Relaxed point defects in ZrTaN3 (Pnma)

Each is one defect in a periodic cell, named by the atoms that it adds and removes. Nearby atoms may have rearranged, and its site needn't be the most stable one. Unless it was free, the lattice is the bulk crystal's, which may come from another functional.

In in place of one Zr atom (InN72Ta24Zr23, charge -1), loosely relaxed in r2SCAN:
120
Lattice="5.7356 -9.2843 0 5.7356 9.2843 0 0 0 12.0896" pbc="T T T"
Ta 4.275 -3.865 0.602
Ta 4.28 -0.773 0.602
Ta 9.996 -0.78 0.595
Ta 4.28 2.32 0.602
Ta 9.997 2.325 0.595
Ta 4.275 5.411 0.601
N 6.454 -6.928 0.686
N 6.471 -3.873 0.746
N 0.717 -0.809 0.685
N 6.474 -0.774 0.749
N 6.471 5.419 0.747
N 6.473 2.32 0.751
N 3.053 -2.316 1.218
N 8.77 -2.336 1.202
N 3.095 0.772 1.177
N 8.782 0.772 1.217
N 3.053 3.86 1.219
N 8.771 3.88 1.201
Zr 6.644 -5.447 2.447
Zr 6.643 -2.329 2.444
In 0.948 0.772 2.379
Zr 6.643 3.874 2.444
Zr 6.642 6.992 2.447
Zr 6.645 0.773 2.455
N 4.883 -6.926 2.58
N 4.914 -3.869 2.599
N 4.92 -0.773 2.606
N 10.618 -0.813 2.58
N 4.918 2.316 2.607
N 4.915 5.412 2.599
N 7.776 -3.882 3.44
N 7.787 -0.779 3.441
N 7.787 2.323 3.441
N 7.776 5.427 3.438
N 2.058 -0.779 3.483
N 2.058 2.322 3.484
Zr 3.764 -5.41 3.596
Zr 3.769 -2.312 3.599
Zr 9.501 -2.33 3.596
Zr 3.759 0.771 3.613
Zr 9.552 0.772 3.575
Zr 3.769 3.857 3.601
N 5.911 -5.416 4.838
N 5.921 -2.323 4.824
N 5.924 0.772 4.828
N 5.921 3.867 4.824
N 5.911 6.96 4.837
N 5.878 -8.512 4.929
N 3.607 -3.858 5.292
N 3.621 -0.769 5.318
N 9.347 -0.784 5.286
N 3.621 2.315 5.317
N 9.347 2.329 5.286
N 3.606 5.405 5.293
Ta 7.132 -3.874 5.432
Ta 7.15 -0.777 5.431
Ta 7.15 2.322 5.43
Ta 7.132 5.42 5.431
Ta 7.136 -6.968 5.456
Ta 1.4 -0.77 5.455
Ta 4.336 -5.415 6.648
Ta 10.086 0.772 6.635
Ta 4.337 6.959 6.649
Ta 4.334 -2.316 6.652
Ta 4.343 0.771 6.658
Ta 4.334 3.86 6.652
N 7.864 -5.418 6.802
N 2.128 -2.324 6.801
N 7.869 -2.324 6.793
N 2.131 0.772 6.81
N 7.879 0.772 6.786
N 7.869 3.868 6.792
N 5.55 -6.953 7.284
N 5.557 -3.866 7.265
N 5.57 -0.775 7.273
N 5.569 2.321 7.272
N 5.557 5.411 7.264
N 5.551 8.498 7.285
Zr 7.702 -3.869 8.488
Zr 1.973 -0.775 8.505
Zr 7.703 -0.775 8.487
Zr 1.971 2.32 8.505
Zr 7.702 2.319 8.486
Zr 7.702 5.414 8.488
N 3.685 -5.414 8.644
N 3.69 -2.319 8.644
N 9.422 -2.325 8.644
N 3.699 0.774 8.647
N 9.426 0.773 8.649
N 3.691 3.864 8.644
N 6.558 -5.415 9.485
N 6.562 -2.321 9.488
N 0.828 0.773 9.497
N 6.57 0.772 9.483
N 6.563 3.868 9.488
N 6.557 6.962 9.485
Zr 4.826 -6.962 9.634
Zr 4.829 -3.867 9.639
Zr 4.837 -0.774 9.642
Zr 10.56 -0.777 9.634
Zr 4.839 2.319 9.644
Zr 4.829 5.412 9.639
N 2.69 -3.87 10.858
N 8.427 -3.869 10.858
N 2.699 -0.775 10.861
N 8.426 -0.776 10.874
N 2.7 2.322 10.86
N 8.427 2.322 10.873
N 4.99 -5.401 11.325
N 5.006 -2.326 11.334
N 5.021 0.772 11.324
N 10.727 0.772 11.341
N 5.007 3.87 11.335
N 4.989 6.945 11.326
Ta 7.194 -5.422 11.469
Ta 1.459 -2.317 11.469
Ta 7.201 -2.331 11.487
Ta 1.441 0.774 11.496
Ta 7.201 0.774 11.485
Ta 7.202 3.874 11.487

In in place of one Zr atom (InN72Ta24Zr23, charge +1), loosely relaxed in r2SCAN:
120
Lattice="5.7356 -9.2843 0 5.7356 9.2843 0 0 0 12.0896" pbc="T T T"
Ta 4.284 -3.875 0.617
Ta 4.299 -0.786 0.592
Ta 10.005 -0.775 0.606
Ta 4.306 2.319 0.599
Ta 10.029 2.323 0.624
Ta 4.295 5.425 0.583
N 0.729 -0.822 0.684
N 6.491 -0.764 0.736
N 6.494 2.32 0.729
N 6.492 5.404 0.725
N 6.511 -6.932 0.767
N 6.487 -3.881 0.77
N 3.065 -2.335 1.225
N 8.774 -2.317 1.199
N 3.115 0.762 1.21
N 8.799 0.788 1.231
N 3.08 3.876 1.249
N 8.792 3.863 1.221
Zr 6.662 -2.319 2.437
In 0.964 0.757 2.394
Zr 6.676 0.78 2.425
Zr 6.682 3.876 2.41
Zr 6.661 6.997 2.431
Zr 6.661 -5.399 2.456
N 4.935 -6.93 2.621
N 4.943 -3.888 2.611
N 4.953 -0.827 2.584
N 10.634 -0.791 2.585
N 4.947 2.322 2.591
N 4.956 5.483 2.569
N 7.792 -3.866 3.446
N 7.796 -0.765 3.446
N 7.79 5.425 3.443
N 2.064 -0.768 3.484
Zr 3.804 0.702 3.521
N 7.786 2.326 3.451
Zr 3.836 3.945 3.517
Zr 3.777 -5.421 3.61
Zr 3.786 -2.344 3.606
Zr 9.516 -2.292 3.596
Zr 9.556 0.78 3.581
N 2.272 2.36 3.702
N 5.891 -5.396 4.836
N 5.924 -2.327 4.836
N 5.864 0.759 4.812
N 5.871 3.884 4.804
N 5.914 6.972 4.85
N 5.859 -8.527 4.926
N 3.203 2.323 4.917
N 3.6 -3.881 5.309
N 3.627 -0.813 5.306
N 9.339 -0.766 5.302
N 9.326 2.328 5.31
N 3.614 5.443 5.285
Ta 7.162 -3.868 5.444
Ta 7.134 -0.773 5.414
Ta 7.103 2.321 5.429
Ta 7.115 5.42 5.412
Ta 1.432 -0.779 5.469
Ta 6.921 -6.971 5.589
Ta 10.04 0.764 6.638
Ta 4.329 3.958 6.647
Ta 4.296 -5.409 6.653
Ta 4.313 -2.364 6.662
Ta 10.052 -2.285 6.655
Ta 4.348 0.666 6.652
N 7.884 -5.398 6.816
N 2.112 -2.343 6.801
N 7.852 -2.304 6.792
N 2.158 0.758 6.819
N 7.83 0.778 6.788
N 7.82 3.86 6.792
N 5.423 2.321 7.068
N 5.571 -6.953 7.268
N 5.549 -3.876 7.279
N 5.525 -0.78 7.302
N 5.512 5.41 7.289
N 5.546 8.51 7.29
Zr 7.694 -3.868 8.51
Zr 1.966 -0.778 8.527
Zr 7.691 -0.774 8.494
Zr 2.015 2.319 8.523
Zr 7.732 2.317 8.495
Zr 7.694 5.408 8.491
N 3.686 -5.428 8.639
N 9.412 -2.318 8.648
N 9.427 0.782 8.642
N 3.681 -2.33 8.651
N 3.705 0.764 8.661
N 3.697 3.867 8.657
N 6.569 -5.424 9.499
N 6.558 -2.314 9.493
N 0.838 0.777 9.507
N 6.559 0.795 9.463
N 6.551 3.842 9.465
N 6.554 6.948 9.487
Zr 4.826 -3.876 9.649
Zr 10.557 -0.778 9.637
Zr 4.82 5.412 9.641
Zr 4.848 -6.963 9.651
Zr 4.829 -0.78 9.652
Zr 4.829 2.314 9.656
N 2.701 -3.887 10.844
N 8.427 -3.868 10.872
N 2.703 -0.785 10.87
N 8.432 -0.766 10.858
N 2.71 2.316 10.884
N 8.439 2.319 10.853
N 5.012 -5.427 11.347
N 5.014 -2.345 11.346
N 5.022 0.767 11.327
N 5.006 3.87 11.333
N 4.99 6.954 11.328
N 10.748 0.791 11.36
Ta 7.219 -5.428 11.482
Ta 1.458 -2.332 11.471
Ta 7.21 -2.323 11.494
Ta 1.458 0.756 11.503
Ta 7.213 0.774 11.462
Ta 7.217 3.866 11.455

Al in place of one Zr atom (AlN72Ta24Zr23, charge -1), loosely relaxed in r2SCAN:
120
Lattice="5.7356 -9.2843 0 5.7356 9.2843 0 0 0 12.0896" pbc="T T T"
Ta 4.266 -3.877 0.618
Ta 4.317 -0.784 0.6
Ta 10.034 -0.762 0.633
Ta 4.317 2.328 0.601
Ta 10.034 2.308 0.634
Ta 4.265 5.423 0.618
N 6.506 -7.028 0.762
N 6.463 -3.892 0.755
N 6.485 -0.777 0.753
N 0.77 -0.711 0.762
N 6.486 2.322 0.753
N 6.463 5.439 0.755
N 3.056 -2.304 1.222
N 8.763 -2.335 1.201
N 3.102 0.772 1.193
N 8.8 0.773 1.233
N 3.056 3.848 1.222
N 8.763 3.88 1.2
Al 1.403 0.77 2.094
Zr 6.626 -5.517 2.474
Zr 6.646 -2.353 2.454
Zr 6.672 0.772 2.465
Zr 6.644 3.898 2.453
Zr 6.624 7.061 2.474
N 4.864 -6.89 2.589
N 4.904 -3.862 2.608
N 4.926 -0.779 2.599
N 10.601 -0.849 2.589
N 4.926 2.322 2.599
N 4.904 5.406 2.609
N 7.767 -3.919 3.443
N 7.788 -0.791 3.445
N 1.998 -0.635 3.407
N 1.997 2.178 3.407
N 7.788 2.336 3.444
N 7.767 5.463 3.443
Zr 3.746 -5.398 3.601
Zr 3.762 -2.304 3.58
Zr 9.483 -2.341 3.601
Zr 3.773 0.773 3.622
Zr 9.634 0.772 3.553
Zr 3.762 3.849 3.58
N 5.923 -5.435 4.824
N 5.926 -2.33 4.83
N 5.923 0.773 4.821
N 5.925 3.875 4.831
N 5.922 6.979 4.824
N 5.831 -8.512 4.975
N 3.604 -3.864 5.294
N 3.598 -0.786 5.279
N 9.34 -0.793 5.298
N 3.598 2.332 5.279
N 9.341 2.339 5.298
N 3.604 5.41 5.294
Ta 7.107 -6.993 5.41
Ta 7.137 -3.882 5.441
Ta 7.152 -0.775 5.424
Ta 1.371 -0.746 5.411
Ta 7.152 2.322 5.424
Ta 7.137 5.427 5.441
Ta 4.322 -2.325 6.644
Ta 10.068 0.771 6.633
Ta 4.323 3.869 6.644
Ta 4.329 -5.422 6.665
Ta 4.334 0.772 6.655
Ta 4.329 6.966 6.666
N 7.858 -5.425 6.798
N 2.122 -2.316 6.799
N 7.86 -2.325 6.802
N 2.132 0.772 6.787
N 7.864 0.773 6.789
N 7.86 3.868 6.803
N 5.54 -6.949 7.297
N 5.552 -3.871 7.263
N 5.541 -0.775 7.264
N 5.541 2.32 7.265
N 5.552 5.416 7.263
N 5.54 8.493 7.297
Zr 7.694 -3.871 8.496
Zr 1.955 -0.784 8.478
Zr 7.695 -0.775 8.489
Zr 1.954 2.33 8.478
Zr 7.695 2.32 8.49
Zr 7.694 5.416 8.497
N 3.684 -2.328 8.645
N 3.682 0.773 8.641
N 3.684 3.874 8.646
N 3.676 -5.41 8.659
N 9.412 -2.329 8.66
N 9.412 0.773 8.653
N 6.552 -5.412 9.503
N 6.554 -2.323 9.491
N 0.811 0.773 9.466
N 6.55 0.773 9.481
N 6.553 3.869 9.492
N 6.552 6.959 9.503
Zr 4.811 -6.966 9.644
Zr 4.82 -0.777 9.634
Zr 10.548 -0.773 9.643
Zr 4.819 2.322 9.634
Zr 4.825 -3.871 9.653
Zr 4.825 5.416 9.654
N 2.69 -0.774 10.848
N 2.69 2.32 10.848
N 2.69 -3.861 10.877
N 8.427 -3.878 10.878
N 8.414 -0.774 10.863
N 8.413 2.32 10.862
N 5.007 -2.327 11.346
N 5.014 0.772 11.337
N 10.731 0.772 11.337
N 5.007 3.87 11.347
N 5.008 -5.437 11.362
Ta 1.462 0.773 11.414
N 5.008 6.982 11.362
Ta 7.191 -5.429 11.509
Ta 1.456 -2.31 11.509
Ta 7.206 -2.329 11.493
Ta 7.203 0.772 11.473
Ta 7.206 3.874 11.493

Al in place of one Zr atom (AlN72Ta24Zr23, charge +1), loosely relaxed in r2SCAN:
120
Lattice="5.7356 -9.2843 0 5.7356 9.2843 0 0 0 12.0896" pbc="T T T"
Ta 9.822 2.308 0.534
Ta 4.293 -3.872 0.609
Ta 4.296 -0.778 0.61
Ta 10.063 -0.764 0.618
Ta 4.265 2.326 0.59
Ta 4.258 5.428 0.622
N 0.786 -0.783 0.734
N 6.479 -0.758 0.738
N 6.456 2.322 0.738
N 6.457 5.421 0.736
N 6.479 -3.856 0.76
N 3.057 -2.305 1.209
N 8.779 -2.318 1.194
N 8.786 0.745 1.234
N 2.998 0.77 1.174
N 2.974 3.859 1.203
N 8.72 3.913 1.193
N 5.962 -7.266 1.436
Al 1.353 0.628 2.184
N 4.973 -6.875 2.474
Zr 6.653 -5.413 2.539
Zr 6.66 -2.311 2.454
Zr 6.666 0.788 2.461
Zr 6.652 3.888 2.452
Zr 6.644 7.016 2.455
N 4.914 -3.841 2.601
N 4.922 -0.752 2.585
N 10.644 -0.812 2.577
N 4.906 2.327 2.583
N 4.913 5.399 2.592
N 7.811 -0.764 3.436
N 2.02 -0.681 3.418
N 2.031 2.215 3.438
N 7.827 2.333 3.423
N 7.79 5.448 3.432
N 7.805 -3.852 3.452
Zr 3.772 -5.384 3.6
Zr 3.767 -2.293 3.579
Zr 9.51 -2.332 3.597
Zr 9.621 0.742 3.585
Zr 3.773 0.787 3.634
Zr 3.777 3.854 3.604
N 5.936 -5.406 4.794
N 5.93 -2.308 4.818
N 5.937 0.788 4.811
N 5.94 3.867 4.817
N 5.926 6.964 4.812
N 5.849 -8.513 4.951
N 3.616 -3.87 5.27
N 3.611 -0.776 5.284
N 9.354 -0.783 5.28
N 3.63 2.334 5.3
N 9.377 2.341 5.263
N 3.623 5.41 5.298
Ta 7.13 -6.982 5.395
Ta 7.154 -3.861 5.44
Ta 1.375 -0.75 5.408
Ta 7.155 -0.765 5.419
Ta 7.173 2.328 5.423
Ta 7.146 5.425 5.43
Ta 4.329 -2.314 6.63
Ta 10.096 0.773 6.639
Ta 4.349 -5.418 6.668
Ta 4.345 0.781 6.656
Ta 4.339 3.864 6.655
Ta 4.335 6.958 6.654
N 7.864 -5.417 6.782
N 2.13 -2.325 6.785
N 7.864 -2.313 6.791
N 2.139 0.775 6.771
N 7.884 0.783 6.785
N 7.881 3.865 6.8
N 5.553 -6.945 7.285
N 5.556 -3.864 7.253
N 5.552 -0.768 7.269
N 5.567 2.324 7.275
N 5.561 5.412 7.27
N 5.548 8.491 7.285
Zr 1.948 2.331 8.45
Zr 7.687 -3.863 8.472
Zr 1.952 -0.79 8.451
Zr 7.699 -0.768 8.485
Zr 7.729 2.324 8.487
Zr 7.7 5.408 8.491
N 3.69 -2.328 8.634
N 9.413 -2.332 8.644
N 3.681 0.795 8.646
N 9.432 0.783 8.65
N 3.697 -5.422 8.667
N 3.679 3.856 8.654
N 0.834 0.763 9.442
N 6.561 -5.399 9.481
N 6.546 -2.315 9.489
N 6.556 0.787 9.489
N 6.56 3.858 9.502
N 6.55 6.951 9.491
Zr 4.821 -3.868 9.637
Zr 4.813 -0.773 9.616
Zr 10.552 -0.774 9.621
Zr 4.849 2.324 9.619
Zr 4.824 5.415 9.633
Zr 4.877 -6.976 9.655
N 8.404 -3.85 10.831
N 2.67 -0.793 10.788
N 2.7 -3.877 10.865
N 8.407 -0.76 10.852
N 8.441 2.318 10.901
N 2.569 2.314 11.015
N 4.97 0.78 11.335
N 10.776 0.762 11.316
N 4.964 3.862 11.344
N 4.988 6.947 11.348
N 5.082 -5.468 11.42
N 4.992 -2.303 11.351
Ta 1.506 0.648 11.404
Ta 7.261 -5.302 11.475
Ta 7.179 -2.276 11.488
Ta 7.169 0.772 11.471
Ta 7.171 3.875 11.502
Ta 7.176 6.917 11.487

W in place of one Ta atom (N144Ta47WZr48, charge +1), loosely relaxed in r2SCAN:
240
Lattice="-11.4713 -9.2843 0 11.4713 -9.2843 0 0 -9.2843 12.0896" pbc="T T T"
Ta -1.465 -16.248 0.606
Ta -7.207 -13.156 0.603
Ta -1.469 -13.156 0.608
Ta 4.264 -13.15 0.603
Ta -7.202 -10.06 0.603
Ta -1.477 -10.061 0.606
Ta 4.275 -10.051 0.618
Ta 10.006 -10.057 0.606
Ta -7.203 -6.961 0.603
Ta -1.477 -6.96 0.606
Ta 4.275 -6.97 0.618
Ta -1.469 -3.865 0.608
N 0.739 -16.245 0.749
N -5.002 -13.157 0.744
N 0.735 -13.141 0.747
N 6.47 -13.149 0.744
N -10.732 -10.06 0.749
N -4.998 -10.058 0.744
N 0.738 -10.005 0.719
N -4.998 -6.963 0.744
N 0.738 -7.015 0.719
N 0.736 -3.88 0.747
N 6.477 -10.056 0.753
N 6.477 -6.965 0.752
N -2.687 -14.702 1.217
N 3.045 -14.697 1.212
N -8.426 -11.609 1.212
N -2.69 -11.608 1.216
N 3.039 -11.595 1.206
N 8.785 -11.603 1.217
N -8.422 -8.51 1.213
N -2.683 -8.51 1.207
N 3.053 -8.51 1.22
N 8.787 -8.51 1.217
N -2.69 -5.413 1.216
N 3.039 -5.426 1.206
Zr 0.906 -17.795 2.443
Zr -4.828 -14.7 2.445
Zr 0.906 -14.699 2.444
Zr 6.64 -14.7 2.444
Zr -10.565 -11.606 2.444
Zr -4.831 -11.606 2.444
Zr 0.915 -11.605 2.447
Zr 6.644 -11.605 2.445
Zr -4.831 -8.51 2.444
Zr 0.911 -8.51 2.423
Zr 6.646 -8.51 2.448
Zr 0.915 -5.416 2.447
N -0.816 -19.342 2.598
N -0.816 -16.247 2.598
N 4.917 -16.246 2.595
N -6.556 -13.157 2.594
N -0.816 -13.155 2.597
N 4.915 -13.148 2.594
N -6.554 -10.059 2.595
N -0.812 -10.066 2.586
N 4.92 -10.059 2.602
N -0.812 -6.955 2.586
N 4.92 -6.961 2.601
N -0.816 -3.866 2.597
N 2.049 -19.344 3.441
N -3.684 -16.246 3.446
N 2.049 -16.246 3.44
N -9.424 -13.155 3.441
N -3.687 -13.151 3.443
N 7.785 -13.155 3.443
N 2.047 -13.15 3.441
N -3.684 -10.057 3.439
N 2.05 -10.057 3.439
N 7.787 -10.059 3.446
N -3.684 -6.964 3.439
N 2.05 -6.964 3.439
Zr -1.958 -17.795 3.599
Zr 3.776 -17.795 3.595
Zr -7.698 -14.701 3.602
Zr -1.96 -14.7 3.598
Zr 3.776 -14.698 3.595
Zr -7.695 -11.607 3.596
Zr -1.959 -11.608 3.598
Zr 3.773 -11.604 3.602
Zr 9.511 -11.606 3.598
Zr -1.951 -8.51 3.594
Zr 3.772 -8.51 3.603
Zr -1.959 -5.413 3.598
N 0.181 -20.889 4.825
N 0.181 -17.795 4.822
N -5.558 -14.699 4.823
N 0.18 -14.7 4.825
N 5.914 -14.701 4.823
N -5.557 -11.604 4.823
N 0.18 -11.605 4.819
N 5.913 -11.607 4.823
N -5.557 -8.51 4.821
N 0.178 -8.51 4.817
N 5.915 -8.51 4.822
N 0.18 -5.416 4.819
N -2.128 -19.342 5.297
N 3.605 -19.341 5.293
N -7.868 -16.246 5.295
N -2.128 -16.247 5.297
N 3.605 -16.248 5.293
N -7.868 -13.15 5.294
N -2.13 -13.153 5.295
N 3.604 -13.155 5.294
N 9.341 -13.152 5.295
N -2.129 -10.058 5.29
N 3.603 -10.059 5.295
N -2.129 -6.963 5.29
Ta 1.403 -19.342 5.43
Ta -4.333 -16.246 5.436
Ta 1.403 -16.247 5.43
Ta 7.141 -16.249 5.433
Ta -10.068 -13.155 5.437
Ta -4.332 -13.152 5.435
Ta 7.139 -13.153 5.435
Ta 1.403 -13.15 5.437
Ta -4.331 -10.056 5.433
Ta 1.402 -10.056 5.433
Ta 7.138 -10.059 5.436
Ta 1.401 -6.965 5.433
Ta -1.407 -20.89 6.649
Ta 4.332 -17.795 6.647
Ta -1.407 -14.7 6.649
Ta 4.331 -14.701 6.649
Ta 10.066 -14.7 6.648
Ta -7.141 -11.605 6.649
Ta -1.405 -11.606 6.648
Ta -1.404 -8.511 6.647
Ta -7.143 -17.795 6.651
Ta -1.407 -17.795 6.652
Ta -7.143 -14.698 6.651
Ta 4.328 -11.608 6.651
N 2.129 -20.889 6.791
N -3.609 -17.795 6.79
N 2.126 -17.795 6.792
N -9.343 -14.7 6.791
N -3.607 -14.699 6.792
N 2.129 -14.701 6.791
N 7.865 -14.701 6.789
N -3.606 -11.604 6.789
N 2.128 -11.606 6.791
N 7.864 -11.606 6.792
N -3.604 -8.51 6.788
N 2.126 -8.511 6.79
N -0.18 -22.437 7.264
N -5.921 -19.344 7.264
N -0.181 -19.341 7.273
N 5.555 -19.341 7.265
N -5.921 -16.246 7.264
N -0.18 -16.248 7.273
N 5.555 -16.249 7.265
N -0.18 -13.153 7.264
N 5.551 -13.157 7.267
N -5.921 -13.148 7.267
N -0.181 -10.058 7.26
N -0.181 -6.963 7.26
Zr 1.955 -22.437 8.489
Zr -3.781 -19.342 8.487
Zr 1.964 -19.348 8.472
Zr -9.515 -16.246 8.486
Zr -3.781 -16.248 8.487
Zr 1.964 -16.242 8.472
Zr 7.696 -16.247 8.486
Zr -3.779 -13.152 8.488
Zr 1.955 -13.152 8.489
Zr 7.692 -13.153 8.488
Zr -3.776 -10.059 8.486
Zr 1.956 -10.059 8.486
N -2.055 -20.893 8.644
N 3.68 -20.876 8.649
N -7.79 -17.795 8.642
N -2.053 -17.795 8.641
N 3.684 -17.795 8.646
N -7.789 -14.695 8.644
N -2.054 -14.697 8.644
N 3.68 -14.713 8.649
N 9.42 -14.702 8.641
N -2.052 -11.604 8.641
N 3.682 -11.61 8.644
N -2.05 -8.511 8.641
N 0.814 -23.984 9.488
N -4.922 -20.889 9.488
N 0.816 -20.883 9.49
N -4.922 -17.795 9.488
N 0.819 -17.795 9.511
N 6.557 -17.795 9.488
N -4.921 -14.7 9.488
N 0.816 -14.707 9.49
N 6.552 -14.7 9.49
N -4.92 -11.605 9.49
N 0.814 -11.605 9.488
N 0.815 -8.51 9.487
Zr -0.913 -22.443 9.64
Zr -6.646 -19.344 9.639
Zr -0.915 -19.349 9.633
Zr 4.838 -19.336 9.636
Zr 4.838 -16.254 9.636
Zr -6.646 -16.246 9.639
Zr -0.915 -16.241 9.633
Zr 10.562 -16.248 9.641
Zr 4.824 -13.158 9.64
Zr -6.648 -13.147 9.64
Zr -0.912 -13.147 9.64
Zr -0.909 -10.057 9.641
N -3.052 -22.439 10.87
N 2.674 -22.422 10.87
N -8.788 -19.345 10.869
N -3.045 -19.342 10.869
N 2.636 -19.276 10.881
N 8.422 -19.342 10.872
N 2.636 -16.313 10.882
N -8.788 -16.245 10.869
N -3.045 -16.247 10.869
N 8.421 -16.248 10.872
N 2.675 -13.167 10.87
N -3.052 -13.15 10.87
N -0.738 -23.984 11.339
N -6.48 -20.897 11.335
N -0.741 -20.892 11.343
N 4.981 -20.875 11.335
N -6.479 -17.795 11.335
N -0.716 -17.795 11.323
N 4.988 -17.795 11.334
N 10.732 -17.795 11.336
N -6.48 -14.693 11.335
N -0.74 -14.698 11.343
N 4.981 -14.715 11.335
N -0.738 -11.606 11.339
W 1.431 -17.795 11.427
Ta 1.464 -23.983 11.479
Ta -4.274 -20.894 11.479
Ta 1.441 -20.89 11.485
Ta 7.198 -20.885 11.481
Ta -10.007 -17.795 11.479
Ta -4.274 -17.795 11.477
Ta 7.202 -17.795 11.483
Ta -4.274 -14.696 11.479
Ta 1.442 -14.699 11.486
Ta 7.197 -14.704 11.481
Ta 1.464 -11.607 11.479

Ga in place of one Zr atom (GaN72Ta24Zr23, charge -1), loosely relaxed in r2SCAN:
120
Lattice="5.7356 -9.2843 0 5.7356 9.2843 0 0 0 12.0896" pbc="T T T"
Ta 4.267 -3.875 0.614
Ta 4.316 -0.784 0.599
Ta 10.019 -0.768 0.626
Ta 4.315 2.329 0.599
Ta 10.019 2.314 0.628
Ta 4.267 5.421 0.613
N 6.481 -6.991 0.731
N 0.745 -0.749 0.731
N 6.464 -3.889 0.752
N 6.485 -0.778 0.753
N 6.485 2.323 0.753
N 6.464 5.435 0.753
N 3.056 -2.303 1.222
N 8.76 -2.339 1.2
N 3.11 0.772 1.169
N 8.795 0.773 1.232
N 3.056 3.847 1.223
N 8.76 3.883 1.198
Ga 1.352 0.77 2.129
Zr 6.625 -5.507 2.467
Zr 6.642 -2.351 2.453
Zr 6.669 0.772 2.464
Zr 6.643 3.895 2.452
Zr 6.623 7.05 2.468
N 4.862 -6.886 2.585
N 4.905 -3.866 2.606
N 10.598 -0.852 2.584
N 4.926 -0.776 2.602
N 4.925 2.32 2.602
N 4.906 5.409 2.607
N 7.765 -3.916 3.442
N 7.788 -0.791 3.443
N 2.018 -0.671 3.438
N 2.017 2.213 3.438
N 7.789 2.335 3.444
N 7.766 5.459 3.442
Zr 3.745 -5.399 3.602
Zr 3.764 -2.307 3.584
Zr 9.483 -2.34 3.602
Zr 3.774 0.772 3.63
Zr 9.636 0.772 3.551
Zr 3.764 3.851 3.585
N 5.917 -5.431 4.83
N 5.925 -2.328 4.828
N 5.922 0.772 4.82
N 5.924 3.873 4.829
N 5.917 6.976 4.831
N 5.838 -8.512 4.974
N 3.603 -3.86 5.295
N 3.604 -0.782 5.292
N 9.342 -0.792 5.295
N 3.604 2.328 5.291
N 9.343 2.337 5.295
N 3.602 5.407 5.295
Ta 7.108 -6.989 5.428
Ta 7.134 -3.882 5.439
Ta 7.153 -0.776 5.424
Ta 1.372 -0.749 5.429
Ta 7.154 2.321 5.424
Ta 7.133 5.427 5.439
Ta 4.324 -2.323 6.646
Ta 10.07 0.772 6.632
Ta 4.324 3.867 6.646
Ta 4.331 -5.421 6.66
Ta 4.338 0.772 6.662
Ta 4.331 6.964 6.66
N 7.858 -5.423 6.802
N 2.122 -2.318 6.802
N 7.862 -2.324 6.8
N 2.131 0.772 6.796
N 7.867 0.772 6.787
N 7.862 3.868 6.799
N 5.542 -6.949 7.296
N 5.553 -3.869 7.264
N 5.547 -0.774 7.268
N 5.547 2.32 7.269
N 5.552 5.414 7.264
N 5.542 8.494 7.296
Zr 7.696 -3.869 8.494
Zr 1.958 -0.783 8.487
Zr 7.696 -0.775 8.488
Zr 1.959 2.329 8.487
Zr 7.697 2.321 8.489
Zr 7.696 5.414 8.493
N 3.686 -2.325 8.645
N 3.687 0.773 8.645
N 3.686 3.872 8.646
N 3.678 -5.411 8.655
N 9.414 -2.327 8.656
N 9.414 0.772 8.653
N 6.553 -5.411 9.498
N 6.555 -2.322 9.491
N 0.815 0.774 9.474
N 6.557 0.773 9.481
N 6.555 3.868 9.491
N 6.553 6.957 9.497
Zr 4.813 -6.965 9.642
Zr 4.826 -3.871 9.649
Zr 4.826 -0.776 9.637
Zr 10.55 -0.775 9.642
Zr 4.825 2.321 9.637
Zr 4.826 5.415 9.65
N 2.69 -0.775 10.846
N 2.69 2.32 10.846
N 2.691 -3.864 10.871
N 8.427 -3.875 10.873
N 8.417 -0.775 10.867
N 8.416 2.321 10.866
N 5.007 -2.326 11.343
N 5.02 0.772 11.333
N 10.728 0.773 11.339
N 5.007 3.87 11.343
N 5.003 -5.427 11.352
Ta 1.452 0.773 11.428
N 5.002 6.971 11.353
Ta 7.194 -5.425 11.494
Ta 1.459 -2.315 11.492
Ta 7.204 -2.329 11.493
Ta 7.204 0.772 11.475
Ta 7.204 3.875 11.493
